Relaxed surfaces of LaSc4S6 (Cmcm)

Miller indices refer to the conventional cell with roughly a = 3.8 Å, b = 12.2 Å, c = 19.1 Å. A slab's termination, or an adsorbate's site, needn't be the most stable one. Unless it was free, the lattice is the bulk crystal's, which may come from another functional.

A (130) slab (8 La, 48 S and 32 Sc atoms), relaxed in r2SCAN with the first 32 atoms held:
88
Lattice="8.3064 0 0 0 19.0698 0 0 0 26.8564" pbc="T T F"
S 8.158 1.646 11.51
S 8.158 7.889 11.51
Sc 5.743 0.75 11.837
Sc 5.743 8.785 11.837
S 3.203 0 12.048
S 3.203 9.535 12.048
Sc 0.662 10.285 12.259
Sc 0.662 18.32 12.259
S 6.554 11.181 12.587
S 6.554 17.424 12.587
Sc 4.051 11.885 12.832
Sc 4.051 16.72 12.832
S 1.555 12.56 13.085
S 1.555 16.045 13.085
La 4.601 4.767 13.341
S 7.446 4.767 13.411
S 4.714 14.302 13.445
La 7.559 14.302 13.516
S 2.298 3.025 13.771
S 2.298 6.51 13.771
Sc 8.109 2.35 14.024
Sc 8.109 7.185 14.024
S 5.606 1.646 14.27
S 5.606 7.889 14.27
Sc 3.191 0.75 14.597
Sc 3.191 8.785 14.597
S 0.651 0 14.808
S 0.651 9.535 14.808
Sc 6.417 10.285 15.02
Sc 6.417 18.32 15.02
S 4.002 11.181 15.347
S 4.002 17.424 15.347
S 4.239 4.767 7.676
La 1.479 4.767 7.985
S 7.375 2.998 8.149
S 7.375 6.537 8.149
S 2.387 1.643 8.667
Sc 4.881 2.476 8.665
Sc 4.881 7.059 8.665
S 2.387 7.892 8.667
S 5.706 0.003 9.214
Sc 8.241 0.866 9.218
Sc 8.241 8.669 9.218
S 5.706 9.532 9.214
Sc 3.178 10.196 9.706
S 0.737 11.106 9.698
S 0.737 17.499 9.698
Sc 3.178 18.408 9.706
Sc 6.57 11.824 10.228
S 4.108 12.513 10.219
S 4.108 16.092 10.219
Sc 6.57 16.781 10.228
S 7.391 14.302 10.476
La 7.154 4.767 10.565
S 1.694 4.767 10.676
La 1.953 14.302 10.789
S 4.836 3.064 11.037
S 4.836 6.471 11.037
Sc 2.35 2.32 11.27
Sc 2.35 7.214 11.27
Sc 1.503 11.855 15.586
Sc 1.503 16.749 15.586
S 7.324 12.599 15.82
S 7.324 16.005 15.82
La 1.9 4.767 16.067
S 2.159 14.302 16.181
La 5.005 14.302 16.292
S 4.769 4.767 16.381
Sc 5.59 2.289 16.629
S 8.052 2.978 16.638
S 8.052 6.557 16.638
Sc 5.59 7.246 16.629
Sc 0.675 0.662 17.15
S 3.117 1.571 17.158
S 3.117 7.964 17.158
Sc 0.675 8.873 17.15
S 6.453 9.538 17.642
Sc 3.919 10.401 17.639
Sc 3.919 18.204 17.639
S 6.453 19.067 17.642
S 1.466 11.178 18.189
Sc 7.279 12.011 18.192
Sc 7.279 16.593 18.192
S 1.466 17.426 18.189
S 4.785 12.533 18.707
S 4.785 16.071 18.707
La 2.375 14.302 18.871
S 7.921 14.302 19.181

A (130) slab with O added as an adsorbate (8 La, 1 O, 48 S and 32 Sc atoms), relaxed in r2SCAN with the first 46 atoms held:
89
Lattice="8.3064 0 0 0 19.0698 0 0 0 26.8564" pbc="T T F"
S 4.239 4.767 6.426
La 1.479 4.767 6.735
S 7.375 2.998 6.899
S 7.375 6.537 6.899
S 2.387 1.643 7.417
Sc 4.881 2.476 7.415
Sc 4.881 7.059 7.415
S 2.387 7.892 7.417
S 5.706 0.003 7.964
Sc 8.241 0.866 7.968
Sc 8.241 8.669 7.968
S 5.706 9.532 7.964
S 0.737 11.106 8.448
S 0.737 17.499 8.448
Sc 3.178 10.196 8.456
Sc 3.178 18.408 8.456
Sc 6.57 11.824 8.978
S 4.108 12.513 8.969
S 4.108 16.092 8.969
Sc 6.57 16.781 8.978
S 7.391 14.302 9.226
La 7.154 4.767 9.315
S 1.694 4.767 9.426
La 1.953 14.302 9.539
S 4.836 3.064 9.787
S 4.836 6.471 9.787
Sc 2.35 2.32 10.02
Sc 2.35 7.214 10.02
S 8.158 1.646 10.26
S 8.158 7.889 10.26
Sc 5.743 0.75 10.587
Sc 5.743 8.785 10.587
S 3.203 0 10.798
S 3.203 9.535 10.798
Sc 0.662 10.285 11.009
Sc 0.662 18.32 11.009
S 6.554 11.181 11.337
S 6.554 17.424 11.337
Sc 4.051 11.885 11.582
Sc 4.051 16.72 11.582
S 1.555 12.56 11.835
S 1.555 16.045 11.835
La 4.601 4.767 12.091
S 7.446 4.767 12.161
S 4.714 14.302 12.195
La 7.559 14.302 12.266
S 2.278 3.072 12.538
S 2.297 6.471 12.551
Sc 8.125 2.348 12.755
Sc 8.138 7.186 12.753
S 5.587 1.698 12.945
S 5.629 7.878 12.967
Sc 3.151 0.76 13.259
Sc 3.205 8.781 13.256
S 0.697 9.559 13.449
S 0.661 19.037 13.461
Sc 6.418 18.386 13.714
Sc 6.486 10.288 13.752
S 4.06 11.199 14.035
S 4.011 17.424 14.033
Sc 1.556 11.922 14.302
Sc 1.543 16.675 14.357
S 7.292 16.083 14.494
S 7.348 12.542 14.664
La 1.944 4.742 14.857
S 4.807 4.793 15.11
S 2.2 14.261 15.232
Sc 5.574 2.356 15.293
S 8.027 3.037 15.328
S 8.058 6.491 15.335
Sc 5.628 7.235 15.32
La 5.042 14.294 15.352
Sc 0.657 0.743 15.78
S 3.094 1.656 15.809
S 3.159 7.902 15.809
Sc 0.696 8.771 15.76
S 6.423 0.139 16.293
Sc 4.041 10.3 16.297
Sc 3.891 18.28 16.319
S 6.531 9.482 16.353
S 1.594 10.929 16.657
Sc 7.241 16.804 16.845
S 1.417 17.62 16.836
Sc 7.301 11.996 17.404
S 4.806 16.293 17.446
S 7.616 14.504 17.487
S 4.721 12.348 17.616
La 1.863 13.41 18.086
O 0.264 12.161 18.806

A (130) slab with O added as an adsorbate (8 La, 1 O, 48 S and 32 Sc atoms), relaxed in r2SCAN with the first 46 atoms held:
89
Lattice="8.3064 0 0 0 19.0698 0 0 0 26.8564" pbc="T T F"
S 4.239 4.767 6.426
La 1.479 4.767 6.735
S 7.375 2.998 6.899
S 7.375 6.537 6.899
S 2.387 1.643 7.417
Sc 4.881 2.476 7.415
Sc 4.881 7.059 7.415
S 2.387 7.892 7.417
S 5.706 0.003 7.964
Sc 8.241 0.866 7.968
Sc 8.241 8.669 7.968
S 5.706 9.532 7.964
S 0.737 11.106 8.448
S 0.737 17.499 8.448
Sc 3.178 10.196 8.456
Sc 3.178 18.408 8.456
Sc 6.57 11.824 8.978
S 4.108 12.513 8.969
S 4.108 16.092 8.969
Sc 6.57 16.781 8.978
S 7.391 14.302 9.226
La 7.154 4.767 9.315
S 1.694 4.767 9.426
La 1.953 14.302 9.539
S 4.836 3.064 9.787
S 4.836 6.471 9.787
Sc 2.35 2.32 10.02
Sc 2.35 7.214 10.02
S 8.158 1.646 10.26
S 8.158 7.889 10.26
Sc 5.743 0.75 10.587
Sc 5.743 8.785 10.587
S 3.203 0 10.798
S 3.203 9.535 10.798
Sc 0.662 10.285 11.009
Sc 0.662 18.32 11.009
S 6.554 11.181 11.337
S 6.554 17.424 11.337
Sc 4.051 11.885 11.582
Sc 4.051 16.72 11.582
S 1.555 12.56 11.835
S 1.555 16.045 11.835
La 4.601 4.767 12.091
S 7.446 4.767 12.161
S 4.714 14.302 12.195
La 7.559 14.302 12.266
S 2.294 3.048 12.59
S 2.263 6.482 12.561
Sc 8.136 2.33 12.791
Sc 8.105 7.226 12.792
S 5.61 1.632 12.991
S 5.557 7.834 12.964
Sc 3.167 0.715 13.303
Sc 3.118 8.802 13.273
S 0.662 19.033 13.472
S 0.655 9.538 13.604
Sc 6.445 10.256 13.673
Sc 6.461 18.309 13.765
S 4.034 11.211 14.005
S 4.048 17.373 14.033
Sc 1.522 11.908 14.266
Sc 1.533 16.733 14.313
S 7.361 12.51 14.647
S 7.353 15.976 14.573
La 1.834 4.854 14.863
S 2.238 14.33 14.893
S 4.718 4.71 15.134
La 5.091 14.2 15.075
Sc 5.503 7.153 15.317
Sc 5.597 2.234 15.362
S 8.06 2.949 15.387
S 8.009 6.667 15.458
Sc 0.695 0.617 15.836
S 3.143 1.492 15.879
S 3.051 8.03 15.901
S 6.238 9.446 16.07
Sc 3.966 10.434 16.312
Sc 3.955 18.143 16.338
Sc 0.498 9.055 16.397
S 6.485 19.017 16.369
S 1.747 11.477 16.748
S 1.502 17.405 16.907
Sc 7.343 16.514 16.962
Sc 7.433 11.7 17.231
S 4.839 16.022 17.422
S 4.914 12.44 17.507
La 2.425 14.232 17.605
O 8.116 10.003 17.91
S 7.994 14.247 17.961

A (130) slab with O added as an adsorbate (8 La, 1 O, 48 S and 32 Sc atoms), relaxed in r2SCAN with the first 46 atoms held:
89
Lattice="8.3064 0 0 0 19.0698 0 0 0 26.8564" pbc="T T F"
S 4.239 4.767 6.426
La 1.479 4.767 6.735
S 7.375 2.998 6.899
S 7.375 6.537 6.899
S 2.387 1.643 7.417
Sc 4.881 2.476 7.415
Sc 4.881 7.059 7.415
S 2.387 7.892 7.417
S 5.706 0.003 7.964
Sc 8.241 0.866 7.968
Sc 8.241 8.669 7.968
S 5.706 9.532 7.964
S 0.737 11.106 8.448
S 0.737 17.499 8.448
Sc 3.178 10.196 8.456
Sc 3.178 18.408 8.456
Sc 6.57 11.824 8.978
S 4.108 12.513 8.969
S 4.108 16.092 8.969
Sc 6.57 16.781 8.978
S 7.391 14.302 9.226
La 7.154 4.767 9.315
S 1.694 4.767 9.426
La 1.953 14.302 9.539
S 4.836 3.064 9.787
S 4.836 6.471 9.787
Sc 2.35 2.32 10.02
Sc 2.35 7.214 10.02
S 8.158 1.646 10.26
S 8.158 7.889 10.26
Sc 5.743 0.75 10.587
Sc 5.743 8.785 10.587
S 3.203 0 10.798
S 3.203 9.535 10.798
Sc 0.662 10.285 11.009
Sc 0.662 18.32 11.009
S 6.554 11.181 11.337
S 6.554 17.424 11.337
Sc 4.051 11.885 11.582
Sc 4.051 16.72 11.582
S 1.555 12.56 11.835
S 1.555 16.045 11.835
La 4.601 4.767 12.091
S 7.446 4.767 12.161
S 4.714 14.302 12.195
La 7.559 14.302 12.266
S 2.285 3.053 12.566
S 2.285 6.482 12.566
Sc 8.123 2.336 12.775
Sc 8.123 7.199 12.775
S 5.581 1.687 12.972
S 5.581 7.848 12.972
Sc 3.158 0.723 13.29
Sc 3.158 8.812 13.29
S 0.654 9.558 13.468
S 0.654 19.047 13.468
Sc 6.422 10.237 13.738
Sc 6.422 18.368 13.738
S 4.031 11.231 14.058
S 4.031 17.374 14.058
Sc 1.525 11.867 14.312
Sc 1.525 16.737 14.312
S 7.338 12.489 14.505
S 7.338 16.116 14.505
La 1.892 4.767 14.853
La 5.014 14.302 15.047
S 4.761 4.767 15.14
S 2.117 14.302 15.133
Sc 5.569 2.298 15.343
Sc 5.569 7.237 15.343
S 8.038 2.968 15.368
S 8.038 6.567 15.368
Sc 0.619 0.629 15.834
Sc 0.619 8.906 15.834
S 3.09 1.544 15.862
S 3.09 7.991 15.862
S 6.422 0.035 16.309
S 6.422 9.5 16.309
Sc 3.938 10.382 16.347
Sc 3.938 18.222 16.347
O 6.773 14.302 16.549
S 1.43 11.182 16.881
S 1.43 17.423 16.881
Sc 7.362 12.605 17.134
Sc 7.362 16 17.134
S 4.801 12.388 17.617
S 4.801 16.216 17.617
La 2.626 14.302 17.85
S 0.098 14.302 18.844

A (130) slab (8 La, 48 S and 32 Sc atoms), relaxed in r2SCAN with the first 46 atoms held:
88
Lattice="8.3064 0 0 0 19.0698 0 0 0 26.8564" pbc="T T F"
S 4.239 4.767 6.426
La 1.479 4.767 6.735
S 7.375 2.998 6.899
S 7.375 6.537 6.899
S 2.387 1.643 7.417
Sc 4.881 2.476 7.415
Sc 4.881 7.059 7.415
S 2.387 7.892 7.417
S 5.706 0.003 7.964
Sc 8.241 0.866 7.968
Sc 8.241 8.669 7.968
S 5.706 9.532 7.964
S 0.737 11.106 8.448
S 0.737 17.499 8.448
Sc 3.178 10.196 8.456
Sc 3.178 18.408 8.456
Sc 6.57 11.824 8.978
S 4.108 12.513 8.969
S 4.108 16.092 8.969
Sc 6.57 16.781 8.978
S 7.391 14.302 9.226
La 7.154 4.767 9.315
S 1.694 4.767 9.426
La 1.953 14.302 9.539
S 4.836 3.064 9.787
S 4.836 6.471 9.787
Sc 2.35 2.32 10.02
Sc 2.35 7.214 10.02
S 8.158 1.646 10.26
S 8.158 7.889 10.26
Sc 5.743 0.75 10.587
Sc 5.743 8.785 10.587
S 3.203 0 10.798
S 3.203 9.535 10.798
Sc 0.662 10.285 11.009
Sc 0.662 18.32 11.009
S 6.554 11.181 11.337
S 6.554 17.424 11.337
Sc 4.051 11.885 11.582
Sc 4.051 16.72 11.582
S 1.555 12.56 11.835
S 1.555 16.045 11.835
La 4.601 4.767 12.091
S 7.446 4.767 12.161
S 4.714 14.302 12.195
La 7.559 14.302 12.266
S 2.292 3.047 12.572
S 2.293 6.489 12.572
Sc 8.129 2.333 12.789
Sc 8.13 7.2 12.788
S 5.601 1.646 12.984
S 5.602 7.889 12.984
Sc 3.16 0.715 13.3
Sc 3.161 8.822 13.3
S 0.65 9.564 13.466
S 0.651 19.039 13.467
Sc 6.443 10.283 13.759
Sc 6.443 18.321 13.76
S 4.032 11.239 14.04
S 4.03 17.368 14.038
Sc 1.511 11.861 14.32
Sc 1.508 16.743 14.318
S 7.333 12.602 14.559
S 7.329 16.001 14.559
La 1.908 4.768 14.862
S 2.16 14.304 14.919
La 5.007 14.298 15.034
S 4.783 4.767 15.129
Sc 5.591 2.275 15.348
Sc 5.591 7.259 15.348
S 8.055 2.961 15.382
S 8.057 6.576 15.382
Sc 0.678 0.629 15.828
Sc 0.681 8.909 15.828
S 3.12 1.545 15.867
S 3.121 7.99 15.866
Sc 3.919 10.422 16.331
Sc 3.92 18.182 16.33
S 6.455 9.546 16.36
S 6.455 19.058 16.36
S 1.472 11.186 16.918
Sc 7.286 12.01 16.929
Sc 7.283 16.592 16.927
S 1.471 17.419 16.914
S 4.789 12.529 17.444
S 4.788 16.072 17.437
La 2.375 14.299 17.608
S 7.92 14.302 17.918

A (001) slab (2 La, 12 S and 8 Sc atoms), relaxed in r2SCAN with the first 10 atoms held:
22
Lattice="3.7592 0 0 1.8796 6.0993 0 0 0 32.9674" pbc="T T F"
S 1.88 2.826 12.491
Sc 3.759 1.155 13.195
S 3.759 5.594 13.87
S 3.759 2.058 15.613
La 1.88 4.195 15.613
S 3.759 5.594 17.355
Sc 3.759 1.155 18.03
S 1.88 2.826 18.734
Sc 3.759 4.377 19.63
S 0 0 20.38
S 1.88 0.403 7.778
Sc 1.88 5.1 8.618
S 3.759 3.311 9.22
Sc 1.88 1.665 9.995
S 3.759 0.034 10.883
Sc 3.759 4.388 11.604
Sc 1.88 1.694 21.152
S 3.759 3.295 21.965
Sc 1.88 4.943 22.761
S 1.88 0.437 23.439
La 3.759 2.237 24.589
S 1.88 4.146 25.218

A (136) slab (10 La, 60 S and 40 Sc atoms), relaxed in r2SCAN:
110
Lattice="8.3064 0 0 -1.3015 25.2577 0 0 0 28.1188" pbc="T T F"
S 2.119 10.156 7.805
La 4.892 9.332 8.122
S 3.781 6.763 8.342
S 5.246 0.678 8.513
S 6.737 11.552 8.617
Sc 0.987 12.028 9.069
S 3.352 13.076 9.287
Sc 3.018 1.099 9.57
S 7.165 8.197 9.71
La 1.71 8.216 9.819
Sc 5.791 13.607 9.825
S 0.518 1.59 9.9
S 0.019 14.42 9.894
Sc 3.621 5.087 10.118
Sc 3.893 24.033 10.167
S 1.23 5.214 10.4
Sc 2.532 15.122 10.518
Sc 6.319 1.827 10.557
S 5.012 16.018 10.589
S 1.496 24.18 10.627
S 4.135 9.681 10.756
Sc 6.658 10.379 11.007
S 1.684 17.409 11.002
Sc -0.803 16.647 11.085
S 4.045 21.677 11.083
S 3.886 2.76 11.248
S 0.851 11.013 11.321
Sc -0.729 24.863 11.577
Sc 3.271 11.937 11.688
S 6.947 18.939 11.829
Sc 1.313 3.087 11.926
S 4.656 6.311 11.935
La 4.171 18.89 11.895
La 7.502 6.421 12.009
S 5.79 12.585 12.073
Sc 1.709 22.175 12.133
S 5.054 25.158 12.082
Sc 0.003 13.29 12.341
S 7.129 3.417 12.49
Sc 3.843 0.398 12.623
S 1.569 7.855 12.749
S -0.79 22.526 12.667
S 2.418 14.203 12.791
Sc 4.945 14.861 13.032
Sc 4.02 8.558 13.063
S 6.551 9.189 13.342
S 7.435 15.55 13.275
S 1.747 19.913 13.342
Sc 5.05 22.916 13.259
S 1.394 0.946 13.557
Sc 0.688 10.078 13.725
S 2.071 4.429 14.007
La 1.487 17.103 13.993
Sc -0.74 20.26 13.973
Sc 7.145 1.296 14.146
La 4.918 4.453 14.126
S 3.203 10.778 14.059
S 4.334 17.127 14.112
S 2.552 23.407 14.059
Sc 5.717 11.478 14.394
S 5.011 20.61 14.562
S 4.658 1.643 14.776
S 7.277 6.006 14.844
S -0.146 12.367 14.777
Sc 0.054 23.898 14.86
Sc 1.46 6.695 15.087
Sc 2.386 12.998 15.056
S 3.987 7.353 15.327
S 4.836 13.701 15.369
Sc 2.562 21.158 15.496
S 5.894 24.287 15.452
S -0.724 18.139 15.628
Sc 6.403 8.265 15.778
S 0.615 8.971 16.046
S 0.05 21.656 16.037
Sc 3.395 24.639 15.986
La 7.21 15.135 16.11
La 2.234 2.666 16.223
S 1.749 15.245 16.184
Sc 5.092 18.469 16.193
S 7.765 2.617 16.29
Sc 3.134 9.619 16.431
Sc 5.833 21.951 16.542
S 5.554 10.543 16.798
S 2.519 18.796 16.871
Sc 7.208 4.909 17.033
S 1.059 25.137 17.036
S 4.722 4.147 17.117
Sc -0.253 11.177 17.112
S 2.27 11.875 17.362
S 1.393 5.538 17.53
S 3.608 22.634 17.492
Sc 3.873 6.434 17.601
Sc 0.086 19.729 17.562
S 5.175 16.342 17.719
Sc 2.784 16.469 18
Sc 1.211 22.781 17.952
S 6.386 7.136 18.225
S 5.887 19.966 18.219
Sc 0.614 7.949 18.294
La 4.696 13.34 18.3
S 7.547 13.359 18.408
Sc 3.387 20.457 18.549
S 3.053 8.48 18.831
Sc 5.418 9.528 19.05
S -0.332 10.003 19.502
S 1.159 20.878 19.606
S 2.624 14.793 19.776
La 1.513 12.224 19.996
S 4.286 11.399 20.314

A (131) slab (8 La, 48 S and 32 Sc atoms), relaxed in r2SCAN with the first 32 atoms held:
88
Lattice="8.3064 0 0 2.5519 19.2686 0 0 0 27.4307" pbc="T T F"
Sc 2.355 6.433 11.575
S 9.106 16.772 11.619
Sc 6.602 16.04 11.761
S 8.158 7.094 11.919
S 4.107 15.335 11.914
S 7.266 13.559 12.021
La 1.805 13.549 12.091
Sc 5.743 7.933 12.371
S 3.203 8.646 12.687
Sc 8.969 9.358 13.004
La 4.601 3.742 13.284
S 7.446 3.732 13.354
S 2.298 1.956 13.46
S 6.554 10.198 13.456
Sc 8.109 1.251 13.614
S 5.606 0.52 13.756
Sc 4.051 10.859 13.8
S 2.298 5.405 13.96
Sc 5.743 18.855 13.952
S 1.555 11.491 14.147
S 3.203 18.082 14.053
Sc 8.969 17.309 14.155
Sc 8.109 6.037 14.307
S 6.554 16.376 14.35
Sc 4.051 15.645 14.493
S 9.862 14.94 14.646
S 5.606 6.698 14.65
S 4.714 13.164 14.753
La 7.559 13.154 14.823
Sc 3.191 7.538 15.103
S 8.957 8.25 15.419
Sc 6.417 8.963 15.736
S 4.246 4.565 7.664
S 7.385 2.747 7.905
La 1.488 4.513 7.988
S 2.398 1.34 8.235
Sc 4.885 2.162 8.339
S 7.38 6.24 8.4
S 8.275 18.928 8.537
Sc 8.257 0.507 8.711
S 3.324 17.305 8.78
Sc 4.89 6.677 8.976
Sc 5.776 18.207 8.982
S 2.392 7.506 9.104
S 6.709 15.804 9.053
S 9.858 14.112 9.177
Sc 9.138 16.506 9.202
La 4.224 14.541 9.334
Sc 8.241 8.199 9.764
S 5.708 9.042 9.88
La 7.167 4.144 10.544
Sc 3.167 9.633 10.455
S 9.038 10.528 10.62
S 1.705 4.118 10.653
S 4.837 2.401 10.768
Sc 2.355 1.613 10.904
S 8.134 0.981 11.093
S 4.127 11.939 11.106
S 4.842 5.761 11.243
Sc 6.593 11.155 11.218
Sc 8.272 19.261 11.235
S 5.768 18.487 11.418
Sc 3.251 17.764 11.474
La 1.9 3.319 15.971
Sc 5.581 0.81 16.181
S 4.027 9.882 16.155
S 8.036 1.5 16.299
S 4.765 3.283 16.284
Sc 3.21 18.414 16.461
S 3.104 0.039 16.605
Sc 1.555 10.546 16.569
Sc 6.46 16.823 16.732
S 8.06 4.998 16.769
S 7.324 11.147 16.847
Sc 5.586 5.665 16.857
S 8.99 17.692 16.862
Sc 9.809 15.179 17.075
S 4.003 16.008 17.168
S 3.155 6.38 17.506
S 7.316 14.579 17.489
Sc 9.028 7.195 17.609
La 4.874 12.773 17.592
S 2.102 12.825 17.659
S 6.437 7.715 18.143
Sc 3.963 8.774 18.336
S 1.472 9.288 18.922
Sc 7.297 9.873 18.897
S 5.098 10.698 19.642

A (132) slab (8 La, 48 S and 32 Sc atoms), relaxed in r2SCAN with the first 40 atoms held:
88
Lattice="8.3064 0 0 -3.2026 19.8528 0 0 0 27.2688" pbc="T T F"
S 1.555 10.241 11.494
Sc 3.191 6.194 11.897
S 8.052 0.124 12.154
La 2.049 1.917 12.225
S -0.149 18.513 12.249
Sc 2.355 19.257 12.209
S 4.894 1.898 12.292
S 0.651 6.856 12.309
S 4.714 11.815 12.325
Sc 0.662 16.003 12.303
S 3.203 16.783 12.309
Sc -2.564 17.562 12.314
La -0.747 11.795 12.393
Sc 4.051 14.308 12.408
S -1.752 15.052 12.368
S 1.555 13.588 12.464
Sc 6.417 7.518 12.72
S -0.254 3.471 13.123
S 4.002 8.287 13.284
Sc 5.557 4.05 13.554
Sc 1.499 8.895 13.715
S 3.054 4.657 13.985
S -0.996 9.474 14.146
Sc 0.639 5.427 14.548
S 2.298 19.209 14.805
S 2.342 1.13 14.944
La 7.803 1.15 14.876
S -2.701 17.746 14.901
Sc -0.197 18.49 14.861
S 6.405 6.089 14.96
S 2.162 11.047 14.976
La 5.007 11.027 15.044
S 4.002 14.284 15.02
Sc -1.889 15.236 14.954
S 0.651 16.015 14.96
Sc 3.191 16.794 14.966
S -0.996 12.821 15.115
Sc 1.499 13.54 15.06
Sc 3.865 6.75 15.372
S 5.501 2.704 15.774
S 4.505 5.019 7.786
Sc 2.307 5.73 8.634
S -0.174 6.315 8.689
Sc 5.639 6.753 9.345
S 2.306 0.875 9.393
S 7.513 2.637 9.464
La 4.742 2.685 9.537
S 2.417 19.261 9.511
S -0.98 12.697 9.583
S 0.786 15.927 9.584
S -2.565 17.565 9.576
Sc 8.111 0.223 9.716
S 3.161 7.769 9.674
S 4.178 14.398 9.679
La 1.681 13.151 9.805
Sc -0.042 18.397 9.833
Sc -1.705 15.08 9.927
Sc 3.248 16.789 9.875
Sc 0.562 8.195 10.287
S 2.283 4.19 10.493
S 6.453 8.987 10.528
Sc -0.256 4.756 10.855
S 5.578 5.345 11.346
Sc 4.05 9.585 11.253
S 1.478 7.6 15.922
Sc 3.006 3.36 16.016
Sc -0.994 8.189 16.413
S 0.603 3.958 16.741
S 4.773 8.755 16.775
Sc 6.494 4.75 16.981
Sc -2.748 17.717 17.342
Sc 3.895 14.4 17.436
Sc 0.605 16.009 17.394
La 2.172 19.647 17.463
S 3.895 5.175 17.595
Sc -1.055 12.722 17.553
S -0.325 18.4 17.59
S 8.036 0.247 17.686
La 2.314 10.26 17.731
S -1.888 15.233 17.692
S 3.068 16.87 17.685
S -0.457 10.308 17.804
S 1.437 13.537 17.758
Sc 1.417 6.192 17.924
S 4.75 12.069 17.876
S 7.23 6.63 18.58
Sc 4.749 7.214 18.635
S 2.551 7.925 19.482

A (001) slab (4 La, 24 S and 16 Sc atoms), relaxed in r2SCAN:
44
Lattice="3.7592 0 0 0 12.1985 0 0 0 34.7098" pbc="T T F"
S 1.88 8.152 7.736
La 0 10.016 8.423
S 1.88 11.975 9.373
S 0 5.528 9.502
Sc 1.88 7.055 10.004
Sc 0 1.147 10.463
S 1.88 2.834 11.003
S 0 8.886 10.971
Sc 0 4.426 11.754
Sc 1.88 10.628 11.761
S 1.88 6.119 12.555
S 0 12.183 12.647
Sc 0 7.845 13.318
Sc 1.88 1.688 13.354
S 0 3.301 14.208
S 1.88 9.408 14.176
Sc 1.88 4.946 14.947
Sc 0 11.055 14.932
S 1.88 0.514 15.647
S 0 6.619 15.58
La 1.88 8.008 17.332
La 0 1.909 17.377
S 1.88 4.048 17.354
S 0 10.147 17.356
S 1.88 0.52 19.13
S 0 6.613 19.063
Sc 1.88 4.956 19.778
Sc 0 11.045 19.763
S 0 3.309 20.534
S 1.88 9.4 20.502
Sc 1.88 1.746 21.392
Sc 0 7.788 21.356
S 1.88 6.084 22.063
S 0 0.02 22.154
Sc 0 4.528 22.948
Sc 1.88 10.525 22.956
S 1.88 2.787 23.739
S 0 8.933 23.707
Sc 1.88 7.246 24.247
Sc 0 0.956 24.706
S 1.88 11.628 25.208
S 0 5.875 25.336
La 1.88 3.917 26.287
S 0 2.053 26.974

A (012) slab (6 La, 36 S and 24 Sc atoms), relaxed in r2SCAN with the first 26 atoms held:
66
Lattice="3.7592 0 0 0 30.9657 0 0 0 28.5417" pbc="T T F"
S 1.88 15.611 12.199
Sc 0 24.922 12.166
S 0 6.283 12.587
Sc 1.88 27.938 12.619
S 1.88 19.47 13.003
Sc 0 0.224 13.131
La 1.88 4.108 13.098
Sc 1.88 8.007 13.077
S 0 22.563 13.209
S 0 9.758 13.552
Sc 1.88 11.531 13.802
S 1.88 25.592 13.827
S 0 13.35 14.271
S 0 28.833 14.271
S 1.88 1.107 14.715
Sc 1.88 15.168 14.74
S 0 16.942 14.99
S 0 4.137 15.332
La 1.88 22.591 15.443
Sc 0 26.476 15.411
S 1.88 7.23 15.538
Sc 1.88 18.693 15.465
Sc 1.88 29.727 15.922
S 0 20.417 15.955
S 1.88 11.089 16.343
Sc 0 1.778 16.376
S 0 25.336 7.77
S 1.88 28.706 8.04
S 1.88 1.642 8.608
Sc 1.88 26.486 9.054
Sc 0 23.329 9.189
La 0 30.371 9.272
Sc 0 3.19 9.423
S 1.88 5.04 9.629
S 0 20.929 9.991
Sc 0 6.778 10.208
S 1.88 8.596 10.394
S 1.88 24.101 10.589
S 0 27.224 10.903
Sc 0 10.3 11.132
S 1.88 12.136 11.154
Sc 1.88 21.597 11.606
S 1.88 30.305 11.556
S 0 2.426 11.753
Sc 0 13.817 11.913
La 0 17.667 12.234
La 0 9.033 16.307
Sc 0 12.883 16.628
S 0 24.274 16.788
Sc 1.88 5.103 16.936
S 1.88 27.36 16.986
S 1.88 14.563 17.387
Sc 0 16.4 17.409
S 0 30.442 17.639
S 1.88 2.599 17.953
S 1.88 18.103 18.148
Sc 0 19.922 18.334
S 0 5.771 18.55
S 1.88 21.659 18.913
Sc 0 23.51 19.119
La 0 27.295 19.27
Sc 0 3.37 19.353
Sc 1.88 0.213 19.488
S 1.88 25.058 19.934
S 1.88 28.959 20.501
S 0 1.363 20.771
